Relaxed structures: MoSeTe on MoSSe

In the stack, the two sheets are strained by up to about 3% to share a cell.

The stack (Mo25S13Se25Te12), relaxed in r2SCAN+rVV10:
75
Lattice="11.7711 0 0 -5.8856 10.1941 0 0 0 24.451" pbc="T T F"
S 6.791 0.26 7.008
S 3.622 1.044 7.008
S 0.452 1.83 7.007
S 9.055 2.615 7.008
S 5.886 3.398 7.007
S 2.715 4.183 7.007
S -0.453 4.966 7.008
S 8.15 5.751 7.007
S 4.979 6.535 7.008
S 1.811 7.319 7.008
S -1.359 8.103 7.008
S -4.527 8.887 7.007
S 4.075 9.671 7.007
Mo 0 0 8.523
Mo 8.601 0.784 8.523
Mo 5.433 1.569 8.523
Mo 2.264 2.353 8.522
Mo -0.905 3.135 8.522
Mo 7.697 3.92 8.523
Mo 4.528 4.706 8.522
Mo 1.358 5.49 8.521
Mo -1.811 6.272 8.522
Mo 6.791 7.057 8.523
Mo 3.622 7.842 8.522
Mo 0.451 8.626 8.522
Mo -2.717 9.41 8.523
Se 6.788 0.262 10.21
Se 3.623 1.047 10.21
Se 0.455 1.83 10.208
Se 9.055 2.612 10.209
Se 5.887 3.398 10.211
Se 2.719 4.185 10.206
Se -0.451 4.965 10.203
Se 8.15 5.747 10.209
Se 4.98 6.536 10.209
Se 1.808 7.321 10.204
Se -1.36 8.101 10.206
Se -4.527 8.887 10.21
Se 4.073 9.672 10.21
Te 2.272 0.17 13.981
Te 8.159 0.171 13.98
Te -0.674 1.87 13.982
Te 5.216 1.868 13.979
Te 2.27 3.565 13.985
Te 8.155 3.569 13.98
Te -0.672 5.269 13.987
Te 5.215 5.264 13.981
Te -3.613 6.968 13.982
Te 2.274 6.964 13.986
Te -0.668 8.667 13.984
Te 5.215 8.664 13.981
Mo 0.31 0.17 15.845
Mo 6.197 0.171 15.845
Mo 3.253 1.868 15.845
Mo 9.138 1.87 15.845
Mo 0.309 3.568 15.846
Mo 6.195 3.568 15.845
Mo -2.634 5.268 15.846
Mo 3.253 5.266 15.846
Mo 0.311 6.967 15.847
Mo 6.195 6.966 15.845
Mo -2.633 8.666 15.845
Mo 3.254 8.665 15.845
Se 2.271 0.17 17.46
Se 8.157 0.17 17.46
Se -0.671 1.869 17.46
Se 5.215 1.869 17.46
Se 2.272 3.568 17.46
Se 8.158 3.568 17.46
Se -0.671 5.267 17.461
Se 5.214 5.267 17.46
Se -3.614 6.966 17.46
Se 2.272 6.966 17.46
Se -0.671 8.665 17.46
Se 5.215 8.665 17.46
